Relaxed surfaces of HfSm2N3 (Immm)

Miller indices refer to the conventional cell with roughly a = 4.1 Å, b = 3.4 Å, c = 13.0 Å. A slab's termination, or an adsorbate's site, needn't be the most stable one. Unless it was free, the lattice is the bulk crystal's, which may come from another functional.

A (011) slab (3 Hf, 9 N and 6 Sm atoms), relaxed in RPBE with the first 6 atoms held:
18
Lattice="4.1554 0 0 -2.0777 6.7991 0 0 0 24.6936" pbc="T T F"
Sm 2.078 1.491 11.161
N 2.078 3.763 11.776
N 0 5.87 12.347
Hf 2.078 5.87 12.347
N 0 1.178 12.917
Sm 0 3.45 13.533
Sm 2.078 2.664 7.869
Hf 0 0.028 8.704
N 2.078 4.744 8.653
N 0 2.302 8.973
N 2.078 0.175 9.085
Sm 0 4.566 9.977
Sm 2.078 0.375 14.717
N 0 4.766 15.609
N 2.078 2.639 15.72
N 0 0.197 16.041
Hf 2.078 4.913 15.989
Sm 0 2.277 16.825

A (011) slab with N added as an adsorbate (6 Hf, 19 N and 12 Sm atoms), relaxed in RPBE with the first 24 atoms held:
37
Lattice="2.0777 6.7991 0 -8.3108 0 0 0 0 24.6936" pbc="T T F"
Sm -6.233 2.664 6.619
Sm -2.078 2.664 6.619
N -6.233 4.744 7.403
N -2.078 4.744 7.403
Hf -4.155 0.028 7.454
Hf 0 0.028 7.454
N -4.155 2.302 7.723
N 0 2.302 7.723
N -6.233 0.175 7.835
N -2.078 0.175 7.835
Sm -4.155 4.566 8.727
Sm 0 4.566 8.727
Sm -6.233 1.491 9.911
Sm -2.078 1.491 9.911
N -6.233 3.763 10.526
N -2.078 3.763 10.526
Hf -6.233 5.87 11.097
N -4.155 5.87 11.097
Hf -2.078 5.87 11.097
N 0 5.87 11.097
N -4.155 1.178 11.667
N 0 1.178 11.667
Sm -4.155 3.45 12.283
Sm 0 3.45 12.283
N -2.374 5.165 13.024
N -5.885 4.979 13.135
Sm -6.28 0.072 13.423
Sm -2.119 0.479 13.463
N -2.756 2.555 14.691
N -0.108 4.33 14.767
Hf -2.137 4.64 14.88
Hf -6.485 4.917 15.041
N -0.244 0.258 15.07
N -2.836 6.538 15.458
Sm 0.042 2.234 16.042
N -6.131 3.017 15.983
Sm -4.318 1.733 16.224
